Relaxed surfaces of Ta7SSe2 (P4/nmm)

Miller indices refer to the conventional cell with roughly a = 3.3 Å, c = 32.5 Å. A slab's termination, or an adsorbate's site, needn't be the most stable one. Unless it was free, the lattice is the bulk crystal's, which may come from another functional.

A (001) slab (2 S, 4 Se and 14 Ta atoms), relaxed in r2SCAN+rVV10:
20
Lattice="3.3377 0 0 0 3.3377 0 0 0 44.7989" pbc="T T F"
Se 2.503 2.503 7.431
Ta 0.834 0.834 8.676
Ta 2.503 2.503 10.301
Ta 0.834 0.834 11.844
Ta 2.503 2.503 13.494
Se 0.834 0.834 14.711
S 2.503 2.503 17.314
Ta 0.834 0.834 18.3
Ta 2.503 2.503 19.986
Ta 0.834 0.834 21.569
Ta 2.503 2.503 23.23
Ta 0.834 0.834 24.813
Ta 2.503 2.503 26.499
S 0.834 0.834 27.485
Se 2.503 2.503 30.088
Ta 0.834 0.834 31.305
Ta 2.503 2.503 32.955
Ta 0.834 0.834 34.498
Ta 2.503 2.503 36.123
Se 0.834 0.834 37.368

A (113) slab (10 S, 20 Se and 70 Ta atoms), relaxed in r2SCAN+rVV10:
100
Lattice="4.7202 0 0 2.3601 33.4653 0 0 0 26.2802" pbc="T T F"
Se 2.36 17.09 7.242
S 4.72 27.385 7.172
Se 4.72 6.634 7.598
Ta 2.36 28.067 7.808
Ta 4.72 17.91 8.018
Ta 4.72 29.684 8.136
Ta 2.36 19.508 8.302
Ta 2.36 7.444 8.386
Ta 4.72 20.856 8.605
Se 4.72 23.495 8.609
Ta 2.36 31.036 8.593
Ta 4.72 9.045 8.663
Ta 2.36 10.399 8.946
Se 2.36 13.037 8.956
Ta 2.36 22.435 8.99
Ta 4.72 32.665 9.014
Ta 4.72 0.59 9.268
Ta 4.72 11.983 9.332
S 4.72 3.048 9.5
S 2.36 26.283 9.537
Ta 2.36 2.223 9.772
Se 4.72 16.018 9.833
Ta 4.72 27.253 9.804
Ta 2.36 17.279 10.085
Se 2.36 5.533 10.168
Ta 2.36 28.899 10.332
Ta 4.72 6.818 10.448
Ta 4.72 18.892 10.535
Ta 4.72 30.486 10.774
Ta 2.36 8.455 10.896
Ta 2.36 20.477 10.881
Ta 4.72 10.042 11.232
Ta 4.72 22.133 11.172
Ta 2.36 32.077 11.186
Se 2.36 23.351 11.419
Ta 2.36 11.681 11.503
Ta 2.36 0.212 11.561
Se 4.72 12.898 11.777
S 4.72 25.698 11.806
Ta 4.72 1.935 11.925
Ta 2.36 26.605 12.067
S 2.36 2.813 12.157
Se 2.36 15.607 12.173
Ta 4.72 16.769 12.422
Se 4.72 5.134 12.515
Ta 4.72 28.276 12.51
Ta 2.36 6.314 12.769
Ta 2.36 18.412 12.795
Ta 2.36 29.889 12.93
Ta 4.72 19.994 13.129
Ta 4.72 7.979 13.151
Ta 4.72 31.549 13.35
Ta 2.36 9.56 13.485
Ta 2.36 21.659 13.511
Se 4.72 22.839 13.765
Ta 2.36 33.162 13.77
Ta 4.72 11.204 13.858
Se 2.36 12.366 14.108
S 2.36 25.159 14.123
Ta 2.36 1.368 14.214
Ta 4.72 26.037 14.355
S 4.72 2.275 14.475
Se 4.72 15.075 14.503
Ta 2.36 27.76 14.719
Ta 2.36 16.292 14.778
Se 2.36 4.622 14.862
Ta 4.72 17.931 15.048
Ta 4.72 5.839 15.108
Ta 4.72 29.361 15.095
Ta 2.36 7.496 15.399
Ta 2.36 19.518 15.384
Ta 2.36 30.952 15.506
Ta 4.72 9.081 15.745
Ta 4.72 21.154 15.832
Ta 4.72 32.54 15.948
Se 2.36 22.44 16.113
Ta 2.36 10.694 16.195
Se 4.72 11.955 16.447
Ta 4.72 0.719 16.476
Ta 2.36 25.75 16.508
S 2.36 1.69 16.743
S 4.72 24.925 16.78
Ta 4.72 15.99 16.948
Ta 4.72 27.383 17.012
Ta 2.36 5.538 17.291
Se 2.36 14.936 17.325
Ta 2.36 17.574 17.334
Ta 2.36 28.773 17.266
Ta 4.72 18.928 17.617
Se 4.72 4.478 17.671
Ta 4.72 7.117 17.675
Ta 4.72 30.402 17.688
Ta 2.36 20.528 17.894
Ta 2.36 8.465 17.978
Ta 2.36 31.754 18.145
Ta 4.72 10.063 18.263
Ta 4.72 33.371 18.473
Se 4.72 21.339 18.682
Se 2.36 10.883 19.038
S 4.72 0.588 19.108

A (110) slab (10 S, 20 Se and 70 Ta atoms), relaxed in r2SCAN+rVV10:
100
Lattice="4.7202 0 0 0 32.7078 0 0 0 24.3404" pbc="T T F"
Se 2.36 7.986 7.027
Se 0 14.55 7.024
Se 2.36 18.158 7.024
Se 0 24.722 7.027
S 0 4.73 7.219
S 2.36 27.978 7.219
Ta 0 11.957 7.549
Ta 2.36 20.751 7.549
Ta 0 2.266 7.584
Ta 0 8.947 7.622
Ta 2.36 10.572 7.559
Ta 2.36 13.582 7.606
Ta 0 19.125 7.606
Ta 0 22.135 7.559
Ta 2.36 23.76 7.622
Ta 2.36 30.442 7.584
Ta 2.36 0.845 7.686
Ta 2.36 3.925 7.669
Ta 0 28.783 7.669
Ta 0 31.863 7.686
Ta 0 4.219 9.817
S 2.36 5.163 9.795
Se 0 7.493 9.781
Ta 2.36 8.779 9.777
Ta 0 13.761 9.766
Se 2.36 15.02 9.785
Se 0 17.687 9.785
Ta 2.36 18.947 9.766
Ta 0 23.929 9.777
Se 2.36 25.215 9.781
S 0 27.545 9.795
Ta 2.36 28.489 9.817
Ta 0 0.819 9.934
Ta 2.36 2.466 9.906
Ta 0 10.47 9.868
Ta 2.36 12.091 9.861
Ta 0 20.617 9.861
Ta 2.36 22.238 9.868
Ta 0 30.242 9.906
Ta 2.36 31.888 9.934
Ta 2.36 0.853 12.17
Ta 0 2.513 12.17
Ta 2.36 4.252 12.17
S 0 5.164 12.17
Se 2.36 7.602 12.17
Ta 0 8.769 12.17
Ta 2.36 10.481 12.17
Ta 0 12.085 12.17
Ta 2.36 13.766 12.17
Se 0 14.942 12.17
Se 2.36 17.766 12.17
Ta 0 18.941 12.17
Ta 2.36 20.622 12.17
Ta 0 22.226 12.17
Ta 2.36 23.939 12.17
Se 0 25.106 12.17
S 2.36 27.544 12.17
Ta 0 28.455 12.17
Ta 2.36 30.195 12.17
Ta 0 31.855 12.17
Ta 0 0.819 14.407
Ta 2.36 2.466 14.434
Ta 0 30.242 14.434
Ta 2.36 31.888 14.407
Ta 0 4.219 14.524
S 2.36 5.163 14.545
Ta 0 10.47 14.473
Ta 2.36 12.091 14.479
Ta 0 20.617 14.479
Ta 2.36 22.238 14.473
S 0 27.545 14.545
Ta 2.36 28.489 14.524
Se 0 7.493 14.56
Ta 2.36 8.779 14.564
Ta 0 13.761 14.574
Se 2.36 15.02 14.555
Se 0 17.687 14.555
Ta 2.36 18.947 14.574
Ta 0 23.929 14.564
Se 2.36 25.215 14.56
Ta 2.36 0.845 16.654
Ta 2.36 3.925 16.671
Ta 0 8.947 16.719
Ta 2.36 13.582 16.735
Ta 0 19.125 16.735
Ta 2.36 23.76 16.719
Ta 0 28.783 16.671
Ta 0 31.863 16.654
Ta 0 2.266 16.756
Ta 2.36 10.572 16.781
Ta 0 11.957 16.792
Ta 2.36 20.751 16.792
Ta 0 22.135 16.781
Ta 2.36 30.442 16.756
S 0 4.73 17.122
S 2.36 27.978 17.122
Se 2.36 7.986 17.314
Se 0 14.55 17.316
Se 2.36 18.158 17.316
Se 0 24.722 17.314

A (111) slab (10 S, 20 Se and 70 Ta atoms), relaxed in r2SCAN+rVV10:
100
Lattice="4.7202 0 0 2.3601 32.7928 0 0 0 26.4677" pbc="T T F"
Se 4.72 18.139 7.023
Se 2.36 24.665 7.6
Ta 2.36 19.047 7.693
Ta 4.72 20.668 7.776
Ta 2.36 22.044 7.907
S 4.72 27.779 8.01
Ta 4.72 23.659 8.107
Ta 2.36 28.552 8.507
Ta 4.72 30.216 8.521
S 4.72 4.432 8.575
Se 2.36 7.815 8.619
Ta 2.36 31.627 8.707
Ta 2.36 0.521 8.809
Ta 4.72 1.947 8.792
Ta 2.36 3.595 8.974
Se 4.72 14.35 9.172
Ta 4.72 8.725 9.296
Ta 2.36 10.348 9.372
Ta 4.72 11.728 9.485
Ta 2.36 13.347 9.676
Se 2.36 17.401 9.732
Ta 4.72 18.678 9.823
Ta 2.36 20.333 10.069
Ta 4.72 21.947 10.215
Ta 2.36 23.636 10.278
Se 4.72 24.909 10.387
S 2.36 27.193 10.558
Ta 4.72 28.13 10.635
Ta 2.36 29.875 10.827
Ta 4.72 31.517 10.953
Ta 4.72 0.359 11.05
Ta 2.36 2.006 11.121
Ta 4.72 3.759 11.132
S 2.36 4.709 11.17
Se 4.72 7.082 11.317
Ta 2.36 8.37 11.424
Ta 4.72 10.046 11.665
Ta 2.36 11.661 11.799
Ta 4.72 13.325 11.861
Se 2.36 14.567 11.986
Se 4.72 17.281 12.105
Ta 2.36 18.462 12.21
Ta 4.72 20.139 12.371
Ta 2.36 21.743 12.506
Ta 4.72 23.447 12.662
Se 2.36 24.612 12.763
S 4.72 27.043 12.931
Ta 2.36 27.954 12.983
Ta 4.72 29.689 13.083
Ta 2.36 31.347 13.183
Ta 2.36 0.257 13.285
Ta 4.72 1.914 13.384
Ta 2.36 3.65 13.485
S 4.72 4.561 13.536
Se 2.36 6.992 13.704
Ta 4.72 8.157 13.805
Ta 2.36 9.861 13.962
Ta 4.72 11.465 14.097
Ta 2.36 13.142 14.258
Se 4.72 14.323 14.363
Se 2.36 17.037 14.482
Ta 4.72 18.278 14.607
Ta 2.36 19.943 14.669
Ta 4.72 21.557 14.803
Ta 2.36 23.234 15.044
Se 4.72 24.522 15.151
S 2.36 26.895 15.298
Ta 4.72 27.845 15.335
Ta 2.36 29.598 15.347
Ta 4.72 31.245 15.417
Ta 4.72 0.086 15.515
Ta 2.36 1.729 15.641
Ta 4.72 3.474 15.833
S 2.36 4.411 15.91
Se 4.72 6.695 16.08
Ta 2.36 7.968 16.189
Ta 4.72 9.657 16.252
Ta 2.36 11.271 16.399
Ta 4.72 12.926 16.645
Se 2.36 14.203 16.736
Ta 2.36 18.256 16.792
Ta 4.72 19.875 16.982
Ta 2.36 21.256 17.096
Ta 4.72 22.879 17.172
Se 4.72 17.254 17.296
Ta 2.36 28.009 17.494
Ta 4.72 29.657 17.676
Ta 2.36 31.083 17.659
Se 2.36 23.788 17.849
Ta 4.72 32.769 17.761
Ta 4.72 1.388 17.947
S 4.72 27.172 17.893
Ta 2.36 3.052 17.961
Ta 4.72 7.945 18.361
S 4.72 3.825 18.458
Ta 2.36 9.56 18.561
Ta 4.72 10.936 18.691
Ta 2.36 12.557 18.775
Se 2.36 6.939 18.868
Se 4.72 13.465 19.444

A (112) slab (10 S, 20 Se and 70 Ta atoms), relaxed in r2SCAN+rVV10 with the first 44 atoms held:
100
Lattice="4.7202 0 0 0 33.0466 0 0 0 28.5142" pbc="T T F"
Se 2.36 13.953 11.721
Ta 0 31.044 11.802
Ta 2.36 32.689 12.04
Se 0 16.733 12.122
Ta 0 1.212 12.266
Ta 2.36 17.946 12.297
Ta 2.36 2.882 12.507
Ta 0 19.565 12.53
S 0 3.857 12.648
Ta 2.36 21.089 12.75
Se 2.36 6.424 13.019
Ta 0 22.722 12.986
Ta 0 7.628 13.192
Se 2.36 23.926 13.16
Ta 2.36 9.261 13.428
S 0 26.492 13.53
Ta 0 10.785 13.648
Ta 2.36 27.467 13.671
Ta 2.36 12.404 13.882
Ta 0 29.138 13.912
Se 0 13.616 14.056
Ta 2.36 30.707 14.138
Ta 0 32.352 14.376
Se 2.36 16.396 14.458
Ta 2.36 0.875 14.602
Ta 0 17.609 14.633
Ta 0 2.545 14.843
Ta 2.36 19.227 14.866
S 2.36 3.52 14.984
Ta 0 20.752 15.086
Ta 2.36 22.385 15.322
Se 0 6.087 15.354
Ta 2.36 7.291 15.528
Se 0 23.589 15.496
Ta 0 8.924 15.764
S 2.36 26.155 15.866
Ta 2.36 10.448 15.984
Ta 0 27.13 16.007
Ta 0 12.067 16.217
Ta 2.36 28.801 16.248
Se 2.36 13.279 16.392
Ta 0 30.37 16.474
Ta 2.36 32.015 16.712
Se 0 16.059 16.794
Se 0 17.892 7.085
Ta 2.36 18.76 7.784
Ta 0 20.382 7.945
Se 2.36 24.388 8.034
Ta 2.36 21.744 8.156
Ta 0 23.342 8.467
S 0 27.508 8.701
Ta 2.36 28.261 9.23
Ta 0 29.93 9.307
Ta 2.36 31.331 9.598
Se 2.36 17.021 9.761
Ta 0 33.005 9.817
Ta 2.36 1.388 9.931
Ta 0 18.271 9.929
S 2.36 3.883 10.058
Ta 2.36 19.897 10.214
Ta 0 3.014 10.322
Se 0 7.205 10.354
Ta 0 21.477 10.455
Ta 2.36 23.153 10.611
Se 0 24.399 10.85
Ta 2.36 8.111 11.006
Ta 0 9.742 11.126
S 2.36 26.797 11.215
Ta 2.36 11.139 11.346
Ta 0 27.745 11.326
Ta 2.36 29.456 11.618
Ta 0 12.698 11.679
Ta 2.36 17.315 16.835
Ta 0 0.556 16.896
Ta 2.36 2.268 17.188
Ta 0 18.873 17.168
S 0 3.216 17.299
Ta 2.36 20.27 17.388
Ta 0 21.901 17.509
Se 2.36 5.614 17.665
Ta 0 6.86 17.904
Ta 2.36 8.535 18.06
Se 2.36 22.808 18.16
Ta 2.36 26.999 18.193
Ta 0 10.116 18.3
S 0 26.129 18.456
Ta 2.36 11.741 18.585
Ta 0 28.625 18.583
Ta 2.36 30.054 18.697
Se 0 12.992 18.753
Ta 0 31.728 18.916
Ta 2.36 0.083 19.207
Ta 0 1.752 19.285
S 2.36 2.505 19.814
Ta 2.36 6.67 20.047
Ta 0 8.268 20.358
Se 0 5.625 20.48
Ta 2.36 9.631 20.569
Ta 0 11.253 20.73
Se 2.36 12.121 21.429

A (101) slab (8 S, 16 Se and 56 Ta atoms), relaxed in r2SCAN+rVV10:
80
Lattice="3.3377 0 0 0 32.8776 0 0 0 28.0814" pbc="T T F"
Se 2.503 21.961 7.052
Ta 0.834 10.068 7.814
Ta 0.834 12.735 8.035
Ta 2.503 28.805 8.017
Se 0.834 17.795 8.213
Ta 2.503 31.5 8.337
Ta 0.834 20.38 8.479
S 2.503 4.211 8.727
Ta 2.503 1.729 8.915
Ta 0.834 22.912 8.917
Ta 2.503 8.374 9.216
S 0.834 27.247 9.168
Se 2.503 14.177 9.544
Ta 2.503 11.363 9.633
Ta 0.834 29.83 9.816
Ta 2.503 18.315 10.099
Ta 0.834 0.072 10.169
Ta 0.834 3.442 10.36
Ta 2.503 21.415 10.542
Se 2.503 24.253 10.536
Se 0.834 6.835 10.603
Ta 0.834 9.667 11.082
Ta 2.503 27.816 11.076
Ta 0.834 12.971 11.325
Se 0.834 16.887 11.603
Ta 2.503 31.186 11.596
Ta 2.503 1.554 11.918
Ta 0.834 19.719 11.951
S 2.503 4.206 12.168
Ta 0.834 22.999 12.241
Ta 2.503 7.827 12.522
S 0.834 26.642 12.56
Ta 2.503 11.111 12.844
Ta 0.834 29.299 12.958
Se 2.503 13.99 13.079
Ta 2.503 17.903 13.426
Ta 0.834 32.638 13.377
Ta 0.834 3.124 13.732
Ta 2.503 21.146 13.757
Se 2.503 24.035 14.017
Se 0.834 6.47 14.064
Ta 0.834 9.36 14.325
Ta 2.503 27.382 14.349
Ta 0.834 12.602 14.655
Ta 2.503 30.746 14.705
Se 0.834 16.515 15.003
Ta 2.503 1.207 15.124
Ta 0.834 19.395 15.238
S 2.503 3.864 15.521
Ta 0.834 22.679 15.56
Ta 2.503 7.507 15.841
S 0.834 26.3 15.914
Ta 2.503 10.787 16.13
Ta 0.834 28.951 16.163
Se 2.503 13.618 16.478
Ta 0.834 32.198 16.485
Ta 2.503 17.535 16.757
Ta 0.834 2.69 17.006
Ta 2.503 20.839 17
Se 0.834 6.252 17.545
Ta 0.834 9.091 17.539
Se 2.503 23.671 17.478
Ta 2.503 27.064 17.722
Ta 2.503 30.434 17.912
Ta 0.834 12.19 17.982
Ta 2.503 0.676 18.265
Ta 0.834 19.143 18.448
Se 0.834 16.329 18.537
S 2.503 3.259 18.914
Ta 0.834 22.132 18.866
Ta 2.503 7.594 19.164
Ta 0.834 28.776 19.167
S 0.834 26.294 19.355
Ta 2.503 10.126 19.603
Ta 0.834 31.883 19.745
Se 2.503 12.711 19.869
Ta 2.503 17.771 20.046
Ta 0.834 1.701 20.064
Ta 2.503 20.437 20.267
Se 0.834 8.544 21.029
